Relaxed surfaces of TmBiPd6 (Fm-3m)

Miller indices refer to the conventional cell with roughly a = 8.2 Å. A slab's termination, or an adsorbate's site, needn't be the most stable one. Unless it was free, the lattice is the bulk crystal's, which may come from another functional.

A (111) slab (2 Bi, 12 Pd and 2 Tm atoms), relaxed in RPBE with the first 8 atoms held:
16
Lattice="5.8706 0 0 -2.9353 5.0841 0 0 0 22.49" pbc="T T F"
Tm 0 0 10.047
Pd 2.935 0 10.047
Pd -1.468 2.542 10.047
Pd 1.468 2.542 10.047
Pd 0 1.695 12.443
Bi 2.935 1.695 12.443
Pd -1.468 4.237 12.443
Pd 1.468 4.237 12.443
Bi 0 3.389 7.639
Pd 1.469 0.848 7.744
Pd 4.402 0.848 7.744
Pd 2.935 3.388 7.744
Pd 1.46 0.843 14.789
Pd 4.411 0.843 14.789
Tm 0 3.389 14.833
Pd 2.935 3.398 14.789

A (111) slab (2 Bi, 12 Pd and 2 Tm atoms), relaxed in RPBE with the first 8 atoms held:
16
Lattice="5.8706 0 0 -2.9353 5.0841 0 0 0 22.49" pbc="T T F"
Bi 0 3.389 6.389
Pd 1.469 0.848 6.494
Pd 4.402 0.848 6.494
Pd 2.935 3.388 6.494
Tm 0 0 8.797
Pd 2.935 0 8.797
Pd -1.468 2.542 8.797
Pd 1.468 2.542 8.797
Pd 0 1.719 11.185
Pd -1.447 4.225 11.185
Pd 1.447 4.225 11.185
Bi 2.935 1.695 11.293
Pd 1.449 0.837 13.566
Pd 4.421 0.837 13.566
Tm 0 3.389 13.587
Pd 2.935 3.411 13.566

A (111) slab (2 Bi, 12 Pd and 2 Tm atoms), relaxed in RPBE with the first 8 atoms held:
16
Lattice="5.8706 0 0 -2.9353 5.0841 0 0 0 22.49" pbc="T T F"
Tm 0 3.389 6.407
Pd 1.46 0.843 6.451
Pd 4.411 0.843 6.451
Pd 2.935 3.398 6.451
Pd 0 1.695 8.797
Bi 2.935 1.695 8.797
Pd -1.468 4.237 8.797
Pd 1.468 4.237 8.797
Tm 0 0 11.229
Pd -1.459 2.547 11.209
Pd 1.459 2.547 11.209
Pd 0 5.074 11.209
Pd 1.471 0.849 13.514
Pd 4.4 0.849 13.514
Pd 2.935 3.386 13.514
Bi 0 3.389 13.62

A (111) slab with H added as an adsorbate (2 Bi, 1 H, 12 Pd and 2 Tm atoms), relaxed in RPBE with the first 8 atoms held:
17
Lattice="5.8706 0 0 -2.9353 5.0841 0 0 0 22.49" pbc="T T F"
Tm 0 3.389 6.407
Pd 1.46 0.843 6.451
Pd 4.411 0.843 6.451
Pd 2.935 3.398 6.451
Pd 0 1.695 8.797
Bi 2.935 1.695 8.797
Pd -1.468 4.237 8.797
Pd 1.468 4.237 8.797
Pd -1.46 2.546 11.206
Pd 1.459 2.547 11.206
Tm -2.935 5.083 11.208
Pd 0 5.075 11.206
Pd 1.469 0.849 13.549
Pd 4.402 0.848 13.548
Pd 2.935 3.388 13.548
Bi 0 3.39 13.615
H 0.001 0 14.286

A (111) slab with H added as an adsorbate (2 Bi, 1 H, 12 Pd and 2 Tm atoms), relaxed in RPBE with the first 8 atoms held:
17
Lattice="5.8706 0 0 -2.9353 5.0841 0 0 0 22.49" pbc="T T F"
Bi 0 3.389 6.389
Pd 1.469 0.848 6.494
Pd 4.402 0.848 6.494
Pd 2.935 3.388 6.494
Tm 0 0 8.797
Pd 2.935 0 8.797
Pd -1.468 2.542 8.797
Pd 1.468 2.542 8.797
Pd 0.015 1.707 11.195
Bi 2.96 1.68 11.234
Pd -1.441 4.221 11.221
Pd 1.465 4.218 11.195
Pd 4.433 0.83 13.533
Pd 1.451 0.82 13.586
Tm 0.017 3.38 13.59
Pd 2.951 3.418 13.586
H 2.079 2.189 14.533

A (111) slab with H added as an adsorbate (2 Bi, 1 H, 12 Pd and 2 Tm atoms), relaxed in RPBE with the first 8 atoms held:
17
Lattice="5.8706 0 0 -2.9353 5.0841 0 0 0 22.49" pbc="T T F"
Bi 0 3.389 6.389
Pd 1.469 0.848 6.494
Pd 4.402 0.848 6.494
Pd 2.935 3.388 6.494
Tm 0 0 8.797
Pd 2.935 0 8.797
Pd -1.468 2.542 8.797
Pd 1.468 2.542 8.797
Pd 0.012 1.707 11.208
Bi 2.947 1.688 11.213
Pd -1.44 4.221 11.207
Pd 1.463 4.221 11.208
Pd 1.478 0.831 13.593
Pd 4.433 0.83 13.595
Tm 0.018 3.379 13.597
Pd 2.954 3.389 13.593
H 2.958 1.681 14.381

A (111) slab with CO added as an adsorbate (2 Bi, 1 C, 1 O, 12 Pd and 2 Tm atoms), relaxed in RPBE with the first 8 atoms held:
18
Lattice="5.8706 0 0 -2.9353 5.0841 0 0 0 22.49" pbc="T T F"
Bi 0 3.389 6.389
Pd 1.469 0.848 6.494
Pd 4.402 0.848 6.494
Pd 2.935 3.388 6.494
Tm 0 0 8.797
Pd 2.935 0 8.797
Pd -1.468 2.542 8.797
Pd 1.468 2.542 8.797
Bi 2.934 1.695 11.145
Pd -0.002 1.715 11.241
Pd -1.451 4.227 11.241
Pd 1.45 4.228 11.241
Tm -0.001 3.39 13.589
Pd 1.464 0.847 13.654
Pd 4.402 0.848 13.656
Pd 2.934 3.392 13.654
C 2.936 1.694 14.952
O 2.934 1.695 16.145

A (111) slab with CO added as an adsorbate (2 Bi, 1 C, 1 O, 12 Pd and 2 Tm atoms), relaxed in RPBE with the first 8 atoms held:
18
Lattice="5.8706 0 0 -2.9353 5.0841 0 0 0 22.49" pbc="T T F"
Bi 0 3.389 6.389
Pd 1.469 0.848 6.494
Pd 4.402 0.848 6.494
Pd 2.935 3.388 6.494
Tm 0 0 8.797
Pd 2.935 0 8.797
Pd -1.468 2.542 8.797
Pd 1.468 2.542 8.797
Pd 0 1.724 11.18
Pd -1.442 4.222 11.18
Pd 1.442 4.222 11.18
Bi 2.935 1.695 11.332
Tm 0 3.389 13.56
Pd 1.415 0.817 13.689
Pd 4.455 0.817 13.688
Pd 2.935 3.45 13.689
C 0 0 15.092
O -0.001 0 16.276

A (111) slab with CO added as an adsorbate (2 Bi, 1 C, 1 O, 12 Pd and 2 Tm atoms), relaxed in RPBE with the first 8 atoms held:
18
Lattice="5.8706 0 0 -2.9353 5.0841 0 0 0 22.49" pbc="T T F"
Bi 0 3.389 6.389
Pd 1.469 0.848 6.494
Pd 4.402 0.848 6.494
Pd 2.935 3.388 6.494
Tm 0 0 8.797
Pd 2.935 0 8.797
Pd -1.468 2.542 8.797
Pd 1.468 2.542 8.797
Pd -0.035 1.709 11.236
Pd -1.437 4.218 11.159
Pd 1.437 4.262 11.237
Bi 2.925 1.7 11.253
Pd 1.604 0.753 13.518
Pd 3.084 3.317 13.517
Tm 0.108 3.326 13.586
Pd 4.641 0.71 13.745
C 4.601 0.735 15.647
O 4.545 0.763 16.805
